Relaxed surfaces of Ga5Te2Zr2 (I4/mmm)

Miller indices refer to the conventional cell with roughly a = 4.0 Å, c = 23.6 Å. A slab's termination, or an adsorbate's site, needn't be the most stable one. Unless it was free, the lattice is the bulk crystal's, which may come from another functional.

A (001) slab (Ga5Te2Zr2), relaxed in RPBE:
9
Lattice="3.9804 0 0 0 3.9804 0 0 0 25.1362" pbc="T T F"
Te 0 0 7.411
Zr 1.99 1.99 8.607
Ga 1.99 0 10.725
Ga 0 1.99 10.725
Ga 0 0 12.568
Ga 1.99 0 14.411
Ga 0 1.99 14.411
Zr 1.99 1.99 16.529
Te 0 0 17.725

A (001) slab with H added as an adsorbate (Ga20HTe8Zr8), relaxed in RPBE with the first 20 atoms held:
37
Lattice="7.9607 0 0 0 7.9607 0 0 0 25.1362" pbc="T T F"
Te 0 0 6.161
Te 3.98 0 6.161
Te 0 3.98 6.161
Te 3.98 3.98 6.161
Zr 1.99 1.99 7.357
Zr 5.971 1.99 7.357
Zr 1.99 5.971 7.357
Zr 5.971 5.971 7.357
Ga 1.99 0 9.475
Ga 5.971 0 9.475
Ga 0 1.99 9.475
Ga 3.98 1.99 9.475
Ga 1.99 3.98 9.475
Ga 5.971 3.98 9.475
Ga 0 5.971 9.475
Ga 3.98 5.971 9.475
Ga 0 0 11.318
Ga 3.98 0 11.318
Ga 0 3.98 11.318
Ga 3.98 3.98 11.318
Ga 0 1.99 12.938
Ga 3.98 1.99 13.182
Ga 1.993 3.981 13.181
Ga 5.968 3.981 13.181
Ga 0 5.971 13.181
Ga 3.98 5.971 13.167
Ga 1.993 7.96 13.181
Ga 5.968 7.96 13.181
H 0 1.99 14.703
Zr 1.937 1.99 15.314
Zr 6.024 1.99 15.314
Zr 1.978 5.971 15.311
Zr 5.983 5.971 15.311
Te 3.98 0.009 16.502
Te 3.98 3.971 16.502
Te 0 4.038 16.619
Te 0 7.904 16.619

A (001) slab with H added as an adsorbate (Ga20HTe8Zr8), relaxed in RPBE with the first 20 atoms held:
37
Lattice="7.9607 0 0 0 7.9607 0 0 0 25.1362" pbc="T T F"
Te 0 0 6.161
Te 3.98 0 6.161
Te 0 3.98 6.161
Te 3.98 3.98 6.161
Zr 1.99 1.99 7.357
Zr 5.971 1.99 7.357
Zr 1.99 5.971 7.357
Zr 5.971 5.971 7.357
Ga 1.99 0 9.475
Ga 5.971 0 9.475
Ga 0 1.99 9.475
Ga 3.98 1.99 9.475
Ga 1.99 3.98 9.475
Ga 5.971 3.98 9.475
Ga 0 5.971 9.475
Ga 3.98 5.971 9.475
Ga 0 0 11.318
Ga 3.98 0 11.318
Ga 0 3.98 11.318
Ga 3.98 3.98 11.318
Ga 3.993 1.99 13.16
Ga 7.948 1.99 13.16
Ga 1.99 3.993 13.16
Ga 5.971 3.982 13.153
Ga 3.982 5.971 13.153
Ga 7.959 5.971 13.153
Ga 1.99 7.948 13.16
Ga 5.971 7.959 13.153
Zr 1.99 1.99 15.336
Zr 5.971 1.99 15.306
Zr 1.99 5.971 15.306
Zr 5.971 5.971 15.255
Te 4.004 4.004 16.485
Te 7.937 4.004 16.485
Te 4.004 7.937 16.485
Te 7.937 7.937 16.485
H 1.99 1.99 17.209

A (001) slab with CO added as an adsorbate (CGa20OTe8Zr8), relaxed in RPBE with the first 20 atoms held:
38
Lattice="7.9607 0 0 0 7.9607 0 0 0 25.1362" pbc="T T F"
Te 0 0 6.161
Te 3.98 0 6.161
Te 0 3.98 6.161
Te 3.98 3.98 6.161
Zr 1.99 1.99 7.357
Zr 5.971 1.99 7.357
Zr 1.99 5.971 7.357
Zr 5.971 5.971 7.357
Ga 1.99 0 9.475
Ga 5.971 0 9.475
Ga 0 1.99 9.475
Ga 3.98 1.99 9.475
Ga 1.99 3.98 9.475
Ga 5.971 3.98 9.475
Ga 0 5.971 9.475
Ga 3.98 5.971 9.475
Ga 0 0 11.318
Ga 3.98 0 11.318
Ga 0 3.98 11.318
Ga 3.98 3.98 11.318
Ga 5.971 0.009 13.135
Ga 5.971 3.971 13.135
Ga 0.009 5.971 13.135
Ga 3.971 5.971 13.135
Ga 3.985 1.99 13.177
Ga 7.957 1.99 13.176
Ga 1.99 3.984 13.176
Ga 1.99 7.957 13.176
Zr 5.971 5.971 15.202
Zr 5.971 1.99 15.289
Zr 1.99 5.971 15.289
Zr 1.99 1.99 15.376
Te 4.028 4.028 16.474
Te 7.913 4.028 16.474
Te 4.028 7.913 16.474
Te 7.913 7.913 16.474
C 1.991 1.99 17.685
O 1.992 1.991 18.838
